Relaxed structures from a DFT study of B at the coincidence interface of Ir(111) with β-Si3N4(0001)

They can include metastable forms and reference structures, such as a clean host or a free molecule. Learned potentials proposed many of the starting structures, and made any amorphous part.

A slab (BIr125N96Si72), relaxed in r2SCAN with the first 67 atoms held:
294
Lattice="13.5935 0 0 -6.7967 11.7723 0 0 0 34.08" pbc="T T F"
N 4.512 0.007 15.265
N 11.263 1.143 15.309
N 2.021 1.412 15.267
N 6.974 1.462 15.267
Si 5.238 1.579 15.294
N 4.63 4.959 15.343
N 0.153 5.286 15.309
N 8.916 5.365 15.309
N -2.256 8.92 15.267
N 1.944 9.202 15.343
N 6.962 9.406 15.343
Si -1.286 10.365 15.294
Si -4.009 11.622 15.294
Si -1.24 2.526 15.41
Si 9.57 3.73 15.41
Si -1.59 5.539 15.41
Si 5.612 6.444 15.424
Si 2.74 7.608 15.424
Si 5.184 9.514 15.424
N 11.308 3.931 15.517
N 4.512 7.856 15.495
Si 10.638 0.276 16.682
Si 7.883 1.437 16.733
Si 1.588 2.211 16.733
N 4.718 2.366 16.71
N 2.419 3.825 16.675
Si 4.221 4.007 16.731
Si 1.216 5.178 16.682
Si 8.479 6.34 16.682
N 6.784 6.451 16.665
N 2.16 6.59 16.665
N -4.545 8.058 16.675
Si -2.731 8.146 16.733
Si 7.99 9.528 16.731
Si 1.325 10.032 16.731
N -0.345 10.422 16.71
N 4.593 10.525 16.665
N -4.431 10.778 16.71
N 2.068 11.683 16.675
N -0.155 2.509 16.801
N 9.012 2.798 16.801
N -2.118 6.487 16.801
Ir 4.514 1.592 18.641
Ir 10.074 1.666 18.585
Ir 0.295 3.995 18.585
Ir 9.963 6.134 18.585
Ir -3.658 10.989 18.641
Ir -0.913 10.986 18.641
Ir -0.835 1.588 18.661
Ir 8.554 3.848 18.661
Ir 7.115 6.255 18.73
Ir -0.98 6.359 18.661
Ir 1.825 6.401 18.73
Ir 4.596 10.91 18.73
Ir 11.308 3.931 18.84
Ir 3.032 3.961 18.783
Ir 5.827 3.951 18.783
Ir 8.624 8.521 18.783
Ir 0.473 8.669 18.783
Ir 7.236 10.947 18.783
Ir 1.879 11.084 18.783
Ir 1.815 1.53 18.889
Ir 7.179 1.582 18.889
Ir 4.49 6.31 18.857
Ir 3.184 8.647 18.857
Ir 5.862 8.61 18.857
Ir -2.255 8.682 18.889
N 4.512 0.007 6.501
N 11.309 3.931 6.519
N 4.512 7.856 6.519
N 11.292 1.085 6.721
N 2.058 1.45 6.713
N 6.989 1.411 6.713
N 4.493 5.014 6.718
N 0.189 5.34 6.721
N 8.853 5.37 6.721
N -2.307 8.933 6.713
N 2.061 9.293 6.718
N 6.983 9.259 6.718
Si 2.811 0.054 6.941
Si 5.403 1.457 6.941
Si -1.474 10.283 6.941
Si 12.12 2.436 6.957
Si 9.609 3.977 6.957
Si -1.395 5.381 6.957
Si 5.325 6.362 6.956
Si 2.812 7.899 6.956
Si 5.399 9.306 6.956
N 9.045 0.006 8.084
Si 10.8 0.193 8.062
Si 8.006 1.433 8.055
Si 1.531 2.321 8.055
N 4.71 2.466 8.139
N 2.247 3.933 8.084
Si 4.002 4.121 8.058
Si 1.207 5.36 8.062
Si 8.326 6.241 8.062
N 9.042 7.855 8.084
Si -2.797 8.041 8.055
Si 8.002 9.281 8.058
Si 1.533 10.165 8.058
N -0.255 10.379 8.139
N -4.513 10.722 8.139
N -0.256 2.537 8.156
N 9.087 2.872 8.156
N -2.091 6.386 8.156
N 6.541 6.459 8.157
N 2.288 6.797 8.157
N 4.708 10.311 8.157
N 4.512 0.007 9.528
N 11.335 1.014 9.581
N 1.974 1.448 9.571
N 7.029 1.485 9.571
Si 5.263 1.638 9.602
Si -1.248 2.469 9.624
Si 9.524 3.765 9.624
N 11.309 3.931 9.559
N 4.534 4.943 9.578
N 0.229 5.412 9.581
N 8.77 5.368 9.581
Si -1.536 5.561 9.624
Si 5.549 6.394 9.624
Si 2.728 7.689 9.624
N 4.512 7.856 9.558
N -2.263 8.861 9.571
N 1.979 9.292 9.578
N 7.023 9.331 9.578
Si 5.26 9.484 9.624
Si -1.247 10.314 9.602
Si -4.072 11.614 9.602
N 9.046 0.005 11.026
Si 10.809 0.187 11.015
Si 8.009 1.441 11.005
Si 1.522 2.319 11.005
N -0.25 2.49 11.048
N 4.749 2.501 11.02
N 9.043 2.891 11.048
N 2.247 3.935 11.025
Si 4.01 4.12 11.015
Si 1.208 5.37 11.015
Si 8.316 6.237 11.015
N -2.053 6.414 11.048
N 6.547 6.411 11.046
N 2.244 6.816 11.046
N 9.04 7.854 11.025
Si -2.792 8.035 11.005
Si 7.998 9.288 11.015
Si 1.528 10.158 11.015
N -0.244 10.328 11.02
N 4.746 10.34 11.046
N -4.562 10.738 11.02
N 4.512 0.007 12.427
N 2 1.444 12.444
N 7.012 1.465 12.444
N -2.273 8.886 12.444
N 11.325 1.044 12.458
Si 5.239 1.629 12.451
Si -1.246 2.493 12.494
Si 9.543 3.751 12.494
N 11.309 3.931 12.507
N 4.529 4.974 12.464
N 0.208 5.39 12.458
N 8.8 5.361 12.458
Si -1.558 5.551 12.494
Si 5.557 6.423 12.495
Si 2.749 7.667 12.495
N 4.512 7.856 12.5
N 2.008 9.281 12.464
N 6.999 9.311 12.464
Si 5.23 9.477 12.495
Si -1.243 10.34 12.451
Si -4.052 11.598 12.451
Si 10.815 0.194 13.895
Si 8.011 1.446 13.879
Si 1.517 2.318 13.879
N -0.255 2.484 13.935
N 4.744 2.499 13.878
N 9.041 2.897 13.935
N 2.251 3.941 13.936
Si 4.031 4.121 13.905
Si 1.199 5.372 13.895
Si 8.319 6.228 13.895
N -2.046 6.413 13.935
N 6.559 6.425 13.922
N 2.25 6.797 13.922
N 9.033 7.855 13.936
Si -2.789 8.03 13.879
Si 7.987 9.307 13.905
Si 1.518 10.139 13.905
N -0.243 10.334 13.878
N 4.727 10.344 13.921
N -4.558 10.734 13.878
N 2.252 11.771 13.936
Ir 11.315 0.818 20.84
Ir 0.402 5.489 20.841
Ir 8.613 5.474 20.846
Ir 3.201 0.761 20.947
Ir 0.423 0.783 20.992
Ir 5.831 0.76 20.953
Ir 8.602 0.816 21.023
Ir -0.933 3.138 21
Ir 1.765 3.138 21.016
Ir 4.486 3.134 20.957
Ir 9.947 3.145 21.005
Ir 7.238 3.154 20.995
Ir -2.279 5.496 21.005
Ir 3.113 5.493 20.972
Ir 5.864 5.465 20.986
Ir -3.625 7.823 21.019
Ir -0.918 7.839 20.998
Ir 7.253 7.82 20.973
Ir 1.773 7.87 20.985
Ir 4.512 7.85 21.019
Ir -4.983 10.186 20.955
Ir 0.444 10.231 20.956
Ir 3.171 10.242 20.973
Ir 5.898 10.215 20.986
Ir -2.284 10.256 20.955
Ir 4.517 0.001 23.217
Ir 7.231 0.008 23.18
Ir 0.422 2.35 23.18
Ir 3.156 2.358 23.171
Ir 5.873 2.361 23.2
Ir 8.589 2.369 23.207
Ir 11.297 2.357 23.179
Ir -0.924 4.711 23.176
Ir 1.802 4.724 23.18
Ir 4.501 4.706 23.194
Ir 7.223 4.724 23.195
Ir 9.949 4.719 23.193
Ir -2.273 7.061 23.207
Ir 0.45 7.071 23.197
Ir 3.145 7.077 23.196
Ir 5.87 7.052 23.194
Ir 8.584 7.061 23.191
Ir -3.636 9.415 23.181
Ir -0.92 9.42 23.197
Ir 1.797 9.435 23.187
Ir 4.526 9.423 23.197
Ir 7.244 9.412 23.193
Ir -5.007 11.761 23.188
Ir 3.156 11.769 23.191
Ir 5.869 11.752 23.188
Ir 12.609 1.537 25.348
Ir 0.431 3.993 25.345
Ir 1.851 1.534 25.355
Ir 4.506 1.572 25.405
Ir 7.229 1.574 25.412
Ir 9.955 1.58 25.406
Ir 3.156 3.932 25.401
Ir 5.878 3.929 25.404
Ir 8.586 3.932 25.407
Ir 11.3 3.933 25.414
Ir -0.92 6.279 25.417
Ir 1.79 6.279 25.418
Ir 4.514 6.284 25.407
Ir 7.236 6.278 25.399
Ir 9.951 6.279 25.398
Ir -2.277 8.638 25.412
Ir 0.437 8.637 25.4
Ir 3.153 8.639 25.4
Ir 5.873 8.631 25.408
Ir 8.6 8.624 25.4
Ir -3.64 10.989 25.401
Ir -0.92 10.996 25.389
Ir 1.796 10.999 25.395
Ir 4.516 10.997 25.416
Ir 7.231 10.979 25.409
B 0.426 2.351 26.677
Ir 3.18 0.768 27.605
Ir 5.883 0.784 27.579
Ir 8.582 0.794 27.577
Ir 11.286 0.771 27.603
Ir 4.536 3.139 27.568
Ir 7.229 3.143 27.587
Ir 9.93 3.14 27.586
Ir -2.29 5.511 27.585
Ir 0.437 5.515 27.6
Ir 3.159 5.515 27.578
Ir 5.884 5.498 27.578
Ir 8.58 5.507 27.578
Ir -3.641 7.847 27.582
Ir 4.518 7.849 27.584
Ir 7.233 7.83 27.57
Ir -0.93 7.862 27.58
Ir 1.797 7.86 27.576
Ir -4.986 10.189 27.566
Ir -2.277 10.2 27.579
Ir 0.439 10.201 27.562
Ir 3.151 10.199 27.571
Ir 5.861 10.193 27.581
Ir 0.44 0.636 27.775
Ir -1.058 3.218 27.771
Ir 1.922 3.213 27.757

A slab (BIr125N96Si72), relaxed in r2SCAN with the first 67 atoms held:
294
Lattice="13.5935 0 0 -6.7967 11.7723 0 0 0 34.08" pbc="T T F"
N 4.512 0.007 15.265
N 11.263 1.143 15.309
N 2.021 1.412 15.267
N 6.974 1.462 15.267
Si 5.238 1.579 15.294
N 4.63 4.959 15.343
N 0.153 5.286 15.309
N 8.916 5.365 15.309
N -2.256 8.92 15.267
N 1.944 9.202 15.343
N 6.962 9.406 15.343
Si -1.286 10.365 15.294
Si -4.009 11.622 15.294
Si -1.24 2.526 15.41
Si 9.57 3.73 15.41
Si -1.59 5.539 15.41
Si 5.612 6.444 15.424
Si 2.74 7.608 15.424
Si 5.184 9.514 15.424
N 11.308 3.931 15.517
N 4.512 7.856 15.495
Si 10.638 0.276 16.682
Si 7.883 1.437 16.733
Si 1.588 2.211 16.733
N 4.718 2.366 16.71
N 2.419 3.825 16.675
Si 4.221 4.007 16.731
Si 1.216 5.178 16.682
Si 8.479 6.34 16.682
N 6.784 6.451 16.665
N 2.16 6.59 16.665
N -4.545 8.058 16.675
Si -2.731 8.146 16.733
Si 7.99 9.528 16.731
Si 1.325 10.032 16.731
N -0.345 10.422 16.71
N 4.593 10.525 16.665
N -4.431 10.778 16.71
N 2.068 11.683 16.675
N -0.155 2.509 16.801
N 9.012 2.798 16.801
N -2.118 6.487 16.801
Ir 4.514 1.592 18.641
Ir 10.074 1.666 18.585
Ir 0.295 3.995 18.585
Ir 9.963 6.134 18.585
Ir -3.658 10.989 18.641
Ir -0.913 10.986 18.641
Ir -0.835 1.588 18.661
Ir 8.554 3.848 18.661
Ir 7.115 6.255 18.73
Ir -0.98 6.359 18.661
Ir 1.825 6.401 18.73
Ir 4.596 10.91 18.73
Ir 11.308 3.931 18.84
Ir 3.032 3.961 18.783
Ir 5.827 3.951 18.783
Ir 8.624 8.521 18.783
Ir 0.473 8.669 18.783
Ir 7.236 10.947 18.783
Ir 1.879 11.084 18.783
Ir 1.815 1.53 18.889
Ir 7.179 1.582 18.889
Ir 4.49 6.31 18.857
Ir 3.184 8.647 18.857
Ir 5.862 8.61 18.857
Ir -2.255 8.682 18.889
Si 3.002 0.33 6.148
N 4.813 0.399 6.204
N 11.318 3.935 6.519
N 4.471 7.84 6.509
N 11.322 1.086 6.718
N 2.088 1.537 6.673
N 7.223 1.68 6.676
N 4.496 5.011 6.69
N 0.183 5.349 6.722
N 8.824 5.308 6.718
N 2.064 9.309 6.702
Si 5.637 1.775 6.843
N 6.925 9.128 6.77
Si 2.782 7.898 6.946
Si 12.148 2.44 6.951
Si 9.623 3.942 6.971
Si -1.4 5.388 6.957
Si 5.314 6.365 6.952
Si 5.345 9.28 6.976
N -2.657 9.458 6.972
Si -1.509 10.738 7.05
B -3.8 10.377 7.101
Si 1.565 2.348 8.026
Si 1.562 10.183 8.048
N 9.072 0.019 8.079
Si 10.828 0.204 8.068
Si 8.098 1.484 8.087
N 4.797 2.548 8.11
N -0.23 2.552 8.144
N 2.258 3.964 8.092
Si 4.007 4.157 8.06
Si 1.206 5.369 8.064
Si 8.299 6.157 8.071
N -2.072 6.477 8.114
N 2.263 6.808 8.147
N 8.999 7.772 8.089
N -0.243 10.391 8.111
N 9.192 2.87 8.221
N 6.525 6.432 8.163
Si -2.889 8.08 8.168
Si 7.86 9.125 8.167
N 4.695 10.309 8.174
N -4.624 10.466 8.267
N -2.299 11.734 9.346
N 1.98 1.431 9.519
Si 5.271 1.639 9.544
N 4.479 7.845 9.546
Si -4.133 11.57 9.526
N 11.355 1.027 9.581
N 7.042 1.478 9.551
Si -1.223 2.485 9.617
N -2.246 3.975 9.552
N 4.52 4.961 9.581
N 8.769 5.349 9.595
N 0.234 5.434 9.575
Si -1.514 5.601 9.623
Si 5.536 6.396 9.637
Si 2.703 7.684 9.622
N -2.258 8.852 9.61
N 1.966 9.298 9.565
Si -1.239 10.296 9.603
Si 9.572 3.777 9.663
N 6.942 9.236 9.654
Si 5.203 9.464 9.655
N 9.048 0.012 11.009
Si 10.812 0.199 11.021
Si 8.011 1.445 11.008
Si 1.53 2.302 10.984
N -0.239 2.489 11.039
N 4.744 2.475 10.976
N 2.247 3.923 11.002
Si 4.008 4.11 11.008
Si 1.211 5.362 11.019
Si 8.309 6.232 11.027
N -2.049 6.423 11.049
N 6.542 6.403 11.046
N 2.232 6.815 11.042
N 9.036 7.854 11.021
Si -2.798 8.028 11.049
Si 7.984 9.287 11.046
Si 1.534 10.165 11.016
N -0.247 10.33 11.009
N -4.588 10.751 11.003
N 9.063 2.886 11.058
N 4.721 10.341 11.059
N 4.508 0.003 12.373
N 2.003 1.444 12.429
N 7.01 1.467 12.434
Si 5.237 1.626 12.432
Si -4.063 11.599 12.436
N 11.33 1.046 12.457
Si -1.238 2.491 12.494
Si 9.547 3.75 12.508
N 11.313 3.93 12.495
N 4.53 4.96 12.454
N 0.209 5.383 12.453
N 8.802 5.361 12.46
Si -1.554 5.545 12.499
Si 5.553 6.415 12.499
Si 2.745 7.666 12.496
N 4.509 7.851 12.487
N -2.274 8.89 12.457
N 2.004 9.283 12.456
N 6.993 9.315 12.482
Si 5.224 9.476 12.508
Si -1.246 10.341 12.453
N 9.047 0 13.919
Si 10.814 0.197 13.902
Si 8.008 1.445 13.883
Si 1.52 2.317 13.879
N -0.252 2.484 13.927
N 4.743 2.491 13.859
N 9.04 2.895 13.933
N 2.253 3.939 13.921
Si 4.033 4.116 13.91
Si 1.199 5.369 13.902
Si 8.318 6.227 13.904
N -2.046 6.412 13.927
N 6.558 6.421 13.915
N 2.248 6.797 13.914
N 9.032 7.855 13.927
Si -2.791 8.028 13.895
Si 7.988 9.311 13.92
Si 1.52 10.14 13.911
N -0.243 10.338 13.868
N 4.72 10.344 13.921
N -4.554 10.737 13.866
Ir 11.316 0.82 20.841
Ir 0.402 5.487 20.843
Ir 8.613 5.476 20.842
Ir 0.422 0.786 20.996
Ir 3.198 0.765 20.95
Ir 5.828 0.762 20.952
Ir 8.602 0.817 21.022
Ir -0.931 3.138 21.005
Ir 1.762 3.138 21.02
Ir 4.485 3.137 20.956
Ir 9.948 3.147 21.005
Ir 7.237 3.155 20.995
Ir -2.28 5.496 21.005
Ir 3.113 5.493 20.972
Ir 5.866 5.468 20.986
Ir -3.624 7.824 21.02
Ir -0.919 7.839 20.997
Ir 7.251 7.819 20.972
Ir 1.772 7.87 20.984
Ir 4.512 7.851 21.019
Ir -4.986 10.185 20.954
Ir 0.444 10.232 20.955
Ir 3.169 10.242 20.974
Ir 5.898 10.217 20.987
Ir -2.286 10.257 20.953
Ir 1.79 0 23.195
Ir 4.512 0.004 23.217
Ir 7.229 0.009 23.179
Ir 9.955 0 23.189
Ir 0.422 2.351 23.203
Ir 3.148 2.354 23.18
Ir 5.869 2.363 23.196
Ir 8.59 2.372 23.204
Ir 11.303 2.352 23.188
Ir -0.918 4.71 23.186
Ir 1.793 4.722 23.189
Ir 4.499 4.708 23.187
Ir 7.221 4.724 23.196
Ir 9.947 4.72 23.186
Ir -2.274 7.06 23.204
Ir 0.448 7.069 23.196
Ir 3.142 7.076 23.194
Ir 5.869 7.054 23.193
Ir 8.582 7.062 23.191
Ir -3.639 9.419 23.178
Ir -0.921 9.421 23.196
Ir 1.794 9.436 23.186
Ir 4.525 9.426 23.194
Ir 7.242 9.414 23.186
Ir 5.867 11.763 23.195
Ir 1.79 1.57 25.413
Ir 4.505 1.572 25.391
Ir 7.227 1.579 25.413
Ir 9.952 1.581 25.393
Ir 12.665 1.572 25.403
Ir 0.427 3.929 25.392
Ir 3.142 3.928 25.395
Ir 5.87 3.931 25.401
Ir 8.588 3.933 25.403
Ir 11.308 3.929 25.404
Ir -0.922 6.282 25.404
Ir 1.788 6.282 25.405
Ir 4.51 6.283 25.403
Ir 7.235 6.279 25.404
Ir 9.952 6.278 25.394
Ir -2.28 8.638 25.413
Ir 0.435 8.637 25.401
Ir 3.153 8.64 25.401
Ir 5.873 8.636 25.402
Ir 8.597 8.63 25.396
Ir -3.639 10.988 25.391
Ir -0.925 10.999 25.39
Ir 1.797 11.002 25.396
Ir 4.513 10.998 25.404
Ir 7.229 10.991 25.401
Ir 0.436 0.786 27.582
Ir 3.155 0.787 27.576
Ir 5.869 0.787 27.577
Ir 8.59 0.795 27.575
Ir 11.304 0.787 27.575
Ir -0.93 3.147 27.577
Ir 1.786 3.14 27.573
Ir 4.512 3.146 27.56
Ir 7.227 3.144 27.58
Ir 9.952 3.147 27.578
Ir -2.285 5.492 27.577
Ir 0.438 5.495 27.576
Ir 3.149 5.499 27.57
Ir 5.87 5.495 27.577
Ir 8.59 5.502 27.576
Ir 7.231 7.849 27.569
Ir -3.639 7.85 27.574
Ir -0.927 7.856 27.579
Ir 1.789 7.853 27.576
Ir 4.512 7.853 27.577
Ir -5.007 10.207 27.561
Ir -2.285 10.21 27.578
Ir 0.436 10.205 27.56
Ir 3.154 10.209 27.569
Ir 5.875 10.211 27.575

A slab (BIr125N96Si72), relaxed in r2SCAN with the first 67 atoms held:
294
Lattice="13.5935 0 0 -6.7967 11.7723 0 0 0 34.08" pbc="T T F"
N 4.512 0.007 15.265
N 11.263 1.143 15.309
N 2.021 1.412 15.267
N 6.974 1.462 15.267
Si 5.238 1.579 15.294
N 4.63 4.959 15.343
N 0.153 5.286 15.309
N 8.916 5.365 15.309
N -2.256 8.92 15.267
N 1.944 9.202 15.343
N 6.962 9.406 15.343
Si -1.286 10.365 15.294
Si -4.009 11.622 15.294
Si -1.24 2.526 15.41
Si 9.57 3.73 15.41
Si -1.59 5.539 15.41
Si 5.612 6.444 15.424
Si 2.74 7.608 15.424
Si 5.184 9.514 15.424
N 11.308 3.931 15.517
N 4.512 7.856 15.495
Si 10.638 0.276 16.682
Si 7.883 1.437 16.733
Si 1.588 2.211 16.733
N 4.718 2.366 16.71
N 2.419 3.825 16.675
Si 4.221 4.007 16.731
Si 1.216 5.178 16.682
Si 8.479 6.34 16.682
N 6.784 6.451 16.665
N 2.16 6.59 16.665
N -4.545 8.058 16.675
Si -2.731 8.146 16.733
Si 7.99 9.528 16.731
Si 1.325 10.032 16.731
N -0.345 10.422 16.71
N 4.593 10.525 16.665
N -4.431 10.778 16.71
N 2.068 11.683 16.675
N -0.155 2.509 16.801
N 9.012 2.798 16.801
N -2.118 6.487 16.801
Ir 4.514 1.592 18.641
Ir 10.074 1.666 18.585
Ir 0.295 3.995 18.585
Ir 9.963 6.134 18.585
Ir -3.658 10.989 18.641
Ir -0.913 10.986 18.641
Ir -0.835 1.588 18.661
Ir 8.554 3.848 18.661
Ir 7.115 6.255 18.73
Ir -0.98 6.359 18.661
Ir 1.825 6.401 18.73
Ir 4.596 10.91 18.73
Ir 11.308 3.931 18.84
Ir 3.032 3.961 18.783
Ir 5.827 3.951 18.783
Ir 8.624 8.521 18.783
Ir 0.473 8.669 18.783
Ir 7.236 10.947 18.783
Ir 1.879 11.084 18.783
Ir 1.815 1.53 18.889
Ir 7.179 1.582 18.889
Ir 4.49 6.31 18.857
Ir 3.184 8.647 18.857
Ir 5.862 8.61 18.857
Ir -2.255 8.682 18.889
Si -1.809 10.309 6.146
N 4.022 0.071 6.207
N 11.3 3.938 6.519
N 4.545 7.828 6.509
N 11.358 1.091 6.719
N 1.705 1.518 6.676
N 4.476 5.009 6.703
N 0.172 5.366 6.718
N 8.846 5.359 6.722
N -2.398 8.915 6.673
N 6.983 9.264 6.691
Si 2.418 0.097 6.844
N 2.204 9.309 6.77
Si 5.339 6.337 6.947
N 6.707 0.845 6.973
Si 12.142 2.467 6.972
Si 9.604 3.969 6.957
Si -1.413 5.404 6.951
Si 2.861 7.864 6.976
Si 5.401 9.295 6.953
Si 5.025 1.199 7.052
B -0.312 11.168 7.101
Si 3.97 4.137 8.049
Si -2.839 8.057 8.026
N 9.137 0.011 8.089
Si 10.886 0.212 8.071
Si 1.438 2.374 8.087
N 4.692 2.469 8.113
N 8.997 2.842 8.114
N 2.221 3.95 8.08
Si 1.183 5.379 8.068
Si 8.318 6.235 8.064
N -2.118 6.4 8.144
N 6.543 6.432 8.147
N 9.008 7.849 8.092
Si 7.966 9.268 8.061
N -4.628 10.756 8.11
Si 8.017 1.333 8.169
N -0.308 2.629 8.221
N 2.295 6.788 8.174
Si 1.738 10.121 8.167
N 4.738 10.311 8.164
N 0.022 10.411 8.268
N 4.558 0.018 9.346
N 4.537 7.833 9.546
N -2.252 8.875 9.519
Si -1.18 10.284 9.527
Si -4.078 11.621 9.545
N 11.35 1.024 9.596
N 1.972 1.463 9.551
N 7.034 1.494 9.611
Si 5.274 1.655 9.604
Si 9.477 3.764 9.624
N 11.251 3.943 9.552
N 4.535 4.929 9.566
N 0.207 5.424 9.581
N 8.748 5.362 9.575
Si -1.564 5.574 9.618
Si 5.565 6.374 9.622
N 7.014 9.31 9.581
Si 5.264 9.472 9.637
Si -1.284 2.505 9.664
Si 2.773 7.649 9.655
N 2.101 9.27 9.654
N 9.047 0.002 11.021
Si 10.816 0.183 11.027
Si 8.017 1.438 11.05
Si 1.517 2.319 11.008
N 4.748 2.497 11.009
N 9.033 2.889 11.049
N 2.24 3.934 11.009
Si 4 4.122 11.016
Si 1.196 5.367 11.021
Si 8.321 6.243 11.019
N -2.059 6.425 11.039
N 6.552 6.401 11.042
N 9.05 7.86 11.002
Si -2.781 8.05 10.985
Si 8.008 9.291 11.009
Si 1.535 10.147 11.046
N -0.242 10.3 11.003
N 4.754 10.34 11.046
N -4.538 10.747 10.976
N -0.257 2.509 11.058
N 2.255 6.794 11.059
N 4.518 0.007 12.373
N 1.998 1.441 12.434
N -2.275 8.888 12.429
Si -1.239 10.33 12.436
Si -4.049 11.598 12.432
N 11.324 1.046 12.46
N 7.009 1.462 12.457
Si 5.238 1.627 12.454
Si -1.247 2.496 12.508
Si 9.545 3.758 12.499
N 11.308 3.936 12.495
N 4.53 4.97 12.456
N 0.203 5.393 12.457
N 8.804 5.366 12.453
Si -1.561 5.558 12.494
Si 5.559 6.42 12.496
Si 2.753 7.662 12.509
N 4.517 7.855 12.487
N 2.007 9.275 12.483
N 7.01 9.319 12.454
Si 5.239 9.477 12.499
Si 10.816 0.194 13.905
Si 8.014 1.445 13.895
Si 1.519 2.316 13.883
N -0.253 2.485 13.933
N 4.74 2.496 13.869
N 9.041 2.898 13.928
N 2.25 3.939 13.919
Si 4.03 4.122 13.911
Si 1.196 5.37 13.902
Si 8.322 6.23 13.902
N -2.048 6.416 13.927
N 6.561 6.424 13.914
N 2.252 6.791 13.921
N 9.033 7.857 13.921
Si -2.789 8.034 13.879
Si 7.99 9.31 13.91
Si 1.514 10.138 13.92
N -0.247 10.335 13.866
N 4.731 10.345 13.915
N -4.551 10.738 13.859
N 2.252 11.77 13.927
Ir 11.316 0.82 20.841
Ir 0.402 5.487 20.843
Ir 8.612 5.476 20.842
Ir 0.422 0.787 20.995
Ir 3.197 0.765 20.95
Ir 5.828 0.762 20.951
Ir 8.602 0.818 21.022
Ir -0.932 3.138 21.005
Ir 1.761 3.139 21.02
Ir 4.485 3.137 20.956
Ir 9.947 3.147 21.005
Ir 7.236 3.155 20.995
Ir -2.28 5.496 21.005
Ir 3.113 5.493 20.972
Ir 5.866 5.468 20.986
Ir -3.624 7.824 21.02
Ir -0.919 7.839 20.997
Ir 7.251 7.819 20.972
Ir 1.772 7.871 20.984
Ir 4.511 7.851 21.019
Ir -4.986 10.185 20.954
Ir 0.443 10.232 20.955
Ir 3.169 10.242 20.974
Ir 5.898 10.217 20.986
Ir -2.287 10.257 20.953
Ir 1.79 0 23.195
Ir 4.511 0.004 23.217
Ir 7.229 0.01 23.179
Ir 9.954 0 23.189
Ir 0.421 2.352 23.203
Ir 3.148 2.354 23.18
Ir 5.868 2.364 23.196
Ir 8.59 2.372 23.204
Ir 11.302 2.353 23.188
Ir -0.919 4.71 23.185
Ir 1.792 4.722 23.189
Ir 4.498 4.708 23.187
Ir 7.221 4.725 23.196
Ir 9.947 4.721 23.186
Ir -2.274 7.06 23.204
Ir 0.448 7.069 23.196
Ir 3.141 7.076 23.193
Ir 5.869 7.054 23.193
Ir 8.581 7.063 23.19
Ir -3.639 9.419 23.178
Ir -0.921 9.421 23.195
Ir 1.794 9.437 23.186
Ir 4.525 9.427 23.194
Ir 7.242 9.415 23.186
Ir 5.866 11.764 23.195
Ir 1.79 1.571 25.412
Ir 4.505 1.573 25.39
Ir 7.226 1.579 25.413
Ir 9.951 1.581 25.393
Ir 12.664 1.573 25.403
Ir 0.426 3.93 25.392
Ir 3.142 3.928 25.395
Ir 5.869 3.932 25.4
Ir 8.588 3.934 25.403
Ir 11.307 3.929 25.404
Ir -0.922 6.282 25.403
Ir 1.787 6.283 25.404
Ir 4.509 6.284 25.403
Ir 7.234 6.28 25.404
Ir 9.951 6.279 25.394
Ir -2.28 8.639 25.413
Ir 0.434 8.638 25.401
Ir 3.152 8.64 25.401
Ir 5.873 8.637 25.402
Ir 8.596 8.63 25.395
Ir -3.64 10.989 25.391
Ir -0.925 11 25.39
Ir 1.796 11.003 25.396
Ir 4.512 10.999 25.404
Ir 7.228 10.992 25.4
Ir 0.435 0.786 27.582
Ir 3.155 0.787 27.575
Ir 5.868 0.787 27.576
Ir 8.589 0.796 27.575
Ir 11.303 0.788 27.575
Ir -0.93 3.147 27.576
Ir 1.786 3.14 27.573
Ir 4.511 3.147 27.56
Ir 7.226 3.144 27.579
Ir 9.952 3.147 27.577
Ir -2.285 5.492 27.577
Ir 0.437 5.496 27.576
Ir 3.148 5.5 27.569
Ir 5.87 5.495 27.576
Ir 8.589 5.503 27.576
Ir 7.23 7.849 27.569
Ir -3.639 7.851 27.573
Ir -0.928 7.856 27.579
Ir 1.788 7.853 27.575
Ir 4.511 7.853 27.576
Ir -5.008 10.207 27.56
Ir -2.286 10.21 27.578
Ir 0.436 10.206 27.56
Ir 3.153 10.21 27.569
Ir 5.874 10.211 27.575
